Relaxed structures: P6/mmm YCu5(10-10) on Pmmn TaNi3(001)

1 cell of YCu5(10-10) on 1 of TaNi3(001), with [0001] along [100]; the film is strained by +4.7% and +1.0% in the plane and −2.2% along its normal. The learned potential PET-MAD placed the film on the substrate, for up to three pairs of terminations. DFT then relaxed up to 6 Å on each side of the interface, with the rest of the substrate held and the rest of the film rigid, and the same atoms of each slab alone.

The interface (15 Cu, 18 Ni, 6 Ta and 3 Y atoms), relaxed in r2SCAN+rVV10:
42
Lattice="4.1985 0 0 0 5.0429 0 0 0 38.4" pbc="T T F"
Ni 2.099 1.278 6.749
Ni 2.1 3.763 6.749
Ni 0.001 2.52 7.399
Ta 0.002 0 7.553
Ta 2.1 2.522 8.88
Ni 2.101 0.001 9.062
Ni 0.001 1.249 9.743
Ni 0.001 3.792 9.742
Ni 2.1 1.267 11.174
Ni 2.099 3.776 11.174
Ni 0 2.521 11.886
Ta 0 0 12.024
Ta 2.099 2.521 13.376
Ni 2.099 0 13.514
Ni 0 1.266 14.22
Ni 0 3.777 14.22
Ni 2.101 1.286 15.662
Ni 2.101 3.756 15.662
Ni 0.004 2.521 16.374
Ta 0.004 0 16.468
Ni 2.108 0 17.864
Ta 2.1 2.522 17.954
Ni 0.003 1.23 18.674
Ni 0.003 3.813 18.674
Y 2.218 0.001 20.525
Cu 0.328 2.522 20.665
Cu 2.437 2.523 22.069
Cu 0.331 1.265 22.749
Cu 0.331 3.781 22.749
Cu 2.444 0.002 23.407
Cu 0.333 0.001 24.84
Y 2.395 2.523 24.833
Cu 2.426 0.002 26.225
Cu 0.327 1.264 26.944
Cu 0.327 3.785 26.947
Cu 2.427 2.525 27.652
Y 2.415 0.004 29.046
Cu 0.326 2.524 29.038
Cu 2.425 2.524 30.577
Cu 0.324 1.208 31.057
Cu 0.324 3.841 31.057
Cu 2.423 0.001 31.704

The strained slab of P6/mmm YCu5(10-10) alone (15 Cu and 3 Y atoms), relaxed in r2SCAN+rVV10:
18
Lattice="4.1985 0 0 0 5.0429 0 0 0 24" pbc="T T F"
Cu 0.338 2.523 6.487
Y 2.439 5.03 6.503
Cu 2.438 2.512 7.822
Cu 0.339 1.231 8.516
Cu 0.339 3.804 8.52
Cu 2.439 0 9.255
Y 2.435 2.522 10.649
Cu 0.339 5.042 10.639
Cu 2.438 0 12.016
Cu 0.339 1.262 12.735
Cu 0.339 3.783 12.738
Cu 2.439 2.523 13.443
Y 2.427 0.002 14.837
Cu 0.338 2.522 14.829
Cu 2.437 2.522 16.368
Cu 0.336 1.206 16.848
Cu 0.335 3.839 16.848
Cu 2.434 5.042 17.495

The interface (15 Cu, 18 Ni, 6 Ta and 3 Y atoms), relaxed in r2SCAN+rVV10:
42
Lattice="4.1985 0 0 0 5.0429 0 0 0 38.4" pbc="T T F"
Ni 2.099 1.278 7.046
Ni 2.1 3.763 7.045
Ni 0.001 2.52 7.695
Ta 0.002 0 7.849
Ta 2.1 2.522 9.176
Ni 2.101 0.001 9.358
Ni 0.001 1.249 10.039
Ni 0.001 3.792 10.039
Ni 2.1 1.267 11.471
Ni 2.099 3.776 11.47
Ni 0 2.521 12.182
Ta 0 0 12.32
Ta 2.099 2.521 13.672
Ni 2.099 0 13.81
Ni 0 1.259 14.532
Ni 4.197 3.783 14.531
Ni 2.099 3.777 15.947
Ni 2.099 1.263 15.953
Ni 4.198 2.52 16.678
Ta 0 5.04 16.807
Ta 2.097 2.545 18.133
Ni 2.098 5.028 18.296
Ni 4.197 1.268 18.973
Ni 4.197 3.783 19.014
Cu 2.1 1.207 20.375
Cu 2.099 3.767 20.646
Cu 0.001 0.051 21.09
Cu 0.001 2.503 21.148
Y 2.117 1.47 23.079
Cu 0.011 3.913 23.126
Cu 2.103 3.982 24.536
Cu 0.003 0.183 25.197
Cu 0.002 2.705 25.201
Cu 2.102 1.443 25.921
Cu 0.002 1.441 27.287
Y 2.102 3.967 27.289
Cu 2.099 1.445 28.662
Cu 4.195 0.196 29.396
Cu 4.197 2.694 29.389
Cu 2.099 3.966 30.103
Y 2.101 1.443 31.403
Cu 0 3.96 31.419

The strained slab of P6/mmm YCu5(10-10) alone (15 Cu and 3 Y atoms), relaxed in r2SCAN+rVV10:
18
Lattice="4.1985 0 0 0 5.0429 0 0 0 24" pbc="T T F"
Cu 2.066 1.28 6.521
Cu 4.165 0.073 7.165
Cu 4.165 2.487 7.165
Cu 2.066 3.802 7.59
Y 2.066 1.281 9.159
Cu 4.167 3.802 9.181
Cu 2.067 3.803 10.565
Cu 4.167 0.021 11.267
Cu 4.166 2.543 11.271
Cu 2.067 1.281 11.991
Cu 4.167 1.279 13.357
Y 2.067 3.806 13.359
Cu 2.064 1.283 14.732
Cu 4.16 0.034 15.466
Cu 4.163 2.532 15.459
Cu 2.064 3.805 16.173
Y 2.067 1.281 17.473
Cu 4.164 3.798 17.49
